Relaxed structures: YSCl

In YSCl, a fraction x of the S atoms was replaced by Se. Every composition used one cell of 12 atoms with 4 of these sites, and the atoms and the lattice relaxed.

YSCl (Pmmn), relaxed in rVV10 (our DFT code):
{"group": "Pmmn", "origin": 2, "cell": {"a": 4.028, "b": 5.375, "c": 7.396}, "sites": [["Cl", "2b", 0.25, 0.75, 0.399], ["S", "2b", 0.25, 0.75, 0.9031], ["Y", "2a", 0.25, 0.25, 0.8406]]}

YSCl (Pmmn), relaxed in optPBE-vdW (VASP):
{"group": "Pmmn", "origin": 2, "cell": {"a": 4.018, "b": 5.382, "c": 7.572}, "sites": [["Cl", "2b", 0.25, 0.75, 0.3885], ["S", "2b", 0.25, 0.75, 0.9042], ["Y", "2a", 0.25, 0.25, 0.8458]]}

YSCl (Pmmn), relaxed in LDA (CP2K):
{"group": "Pmmn", "origin": 2, "cell": {"a": 3.912, "b": 5.246, "c": 7.141}, "sites": [["Cl", "2b", 0.25, 0.75, 0.4047], ["S", "2b", 0.25, 0.75, 0.902], ["Y", "2a", 0.25, 0.25, 0.8388]]}

Y4SeS3Cl4 (Fmm2), relaxed in rVV10 (our DFT code):
{"group": "Fmm2", "cell": {"a": 8.068, "b": 10.9, "c": 14.863}, "sites": [["Cl", "4a", 0, 0, 0.4486], ["Cl", "4a", 0, 0, 0.9492], ["Cl", "8b", 0.25, 0.25, 0.0518], ["S", "4a", 0, 0, 0.2033], ["S", "8b", 0.25, 0.25, 0.2994], ["Se", "4a", 0, 0, 0.6926], ["Y", "8c", 0, 0.2436, 0.1713], ["Y", "8d", 0.2495, 0, 0.3306]]}

Y4SeS3Cl4 (Fmm2), relaxed in r2SCAN+D3(BJ) (our DFT code):
{"group": "Fmm2", "cell": {"a": 8.011, "b": 10.824, "c": 14.971}, "sites": [["Cl", "4a", 0, 0, 0.4454], ["Cl", "4a", 0, 0, 0.9455], ["Cl", "8b", 0.25, 0.25, 0.0552], ["S", "4a", 0, 0, 0.2038], ["S", "8b", 0.25, 0.25, 0.2987], ["Se", "4a", 0, 0, 0.6939], ["Y", "8c", 0, 0.2441, 0.1728], ["Y", "8d", 0.2494, 0, 0.329]]}

Y2SeSCl2 (Pmm2), relaxed in HSE06+D3 (VASP):
{"group": "Pmm2", "cell": {"a": 4.013, "b": 5.487, "c": 7.682}, "sites": [["Cl", "1b", 0, 0.5, 0.6236], ["Cl", "1c", 0.5, 0, 0.3794], ["S", "1b", 0, 0.5, 0.0965], ["Se", "1c", 0.5, 0, 0.8934], ["Y", "1a", 0, 0, 0.1553], ["Y", "1d", 0.5, 0.5, 0.8518]]}

Y2SeSCl2 (Pmm2), relaxed in rVV10 (our DFT code):
{"group": "Pmm2", "cell": {"a": 4.042, "b": 5.536, "c": 7.456}, "sites": [["Cl", "1a", 0, 0, 0.3961], ["Cl", "1d", 0.5, 0.5, 0.6068], ["S", "1d", 0.5, 0.5, 0.1015], ["Se", "1a", 0, 0, 0.8875], ["Y", "1b", 0, 0.5, 0.8457], ["Y", "1c", 0.5, 0, 0.1624]]}

Y2SeSCl2 (Pmm2), relaxed in r2SCAN+D3(BJ) (our DFT code):
{"group": "Pmm2", "cell": {"a": 4.015, "b": 5.492, "c": 7.505}, "sites": [["Cl", "1b", 0, 0.5, 0.6133], ["Cl", "1c", 0.5, 0, 0.3895], ["S", "1b", 0, 0.5, 0.0996], ["Se", "1c", 0.5, 0, 0.8902], ["Y", "1a", 0, 0, 0.1592], ["Y", "1d", 0.5, 0.5, 0.8481]]}

Y2SeSCl2 (Pmm2), relaxed in optPBE-vdW (VASP):
{"group": "Pmm2", "cell": {"a": 4.036, "b": 5.54, "c": 7.614}, "sites": [["Cl", "1a", 0, 0, 0.3868], ["Cl", "1d", 0.5, 0.5, 0.6163], ["S", "1d", 0.5, 0.5, 0.0999], ["Se", "1a", 0, 0, 0.8893], ["Y", "1b", 0, 0.5, 0.8502], ["Y", "1c", 0.5, 0, 0.1575]]}

Y2SeSCl2 (Pmm2), relaxed in LDA (CP2K):
{"group": "Pmm2", "cell": {"a": 3.922, "b": 5.401, "c": 7.229}, "sites": [["Cl", "1b", 0, 0.5, 0.6044], ["Cl", "1c", 0.5, 0, 0.3986], ["S", "1b", 0, 0.5, 0.104], ["Se", "1c", 0.5, 0, 0.8849], ["Y", "1a", 0, 0, 0.1618], ["Y", "1d", 0.5, 0.5, 0.8463]]}

Y4Se3SCl4 (Fmm2), relaxed in rVV10 (our DFT code):
{"group": "Fmm2", "cell": {"a": 8.111, "b": 11.187, "c": 14.984}, "sites": [["Cl", "4a", 0, 0, 0.0534], ["Cl", "4a", 0, 0, 0.5538], ["Cl", "8b", 0.25, 0.25, 0.4471], ["S", "4a", 0, 0, 0.7987], ["Se", "4a", 0, 0, 0.3087], ["Se", "8b", 0.25, 0.25, 0.1935], ["Y", "8c", 0, 0.2431, 0.8308], ["Y", "8d", 0.2493, 0, 0.6713]]}

YSeCl (Pmmn), relaxed in rVV10 (our DFT code):
{"group": "Pmmn", "origin": 2, "cell": {"a": 4.071, "b": 5.661, "c": 7.52}, "sites": [["Cl", "2b", 0.25, 0.75, 0.3917], ["Se", "2b", 0.25, 0.75, 0.8856], ["Y", "2a", 0.25, 0.25, 0.8402]]}

YSeCl (Pmmn), relaxed in optPBE-vdW (VASP):
{"group": "Pmmn", "origin": 2, "cell": {"a": 4.066, "b": 5.663, "c": 7.668}, "sites": [["Cl", "2b", 0.25, 0.75, 0.3831], ["Se", "2b", 0.25, 0.75, 0.8877], ["Y", "2a", 0.25, 0.25, 0.8447]]}

YSeCl (Pmmn), relaxed in LDA (CP2K):
{"group": "Pmmn", "origin": 2, "cell": {"a": 3.945, "b": 5.521, "c": 7.306}, "sites": [["Cl", "2b", 0.25, 0.75, 0.3917], ["Se", "2b", 0.25, 0.75, 0.8815], ["Y", "2a", 0.25, 0.25, 0.843]]}
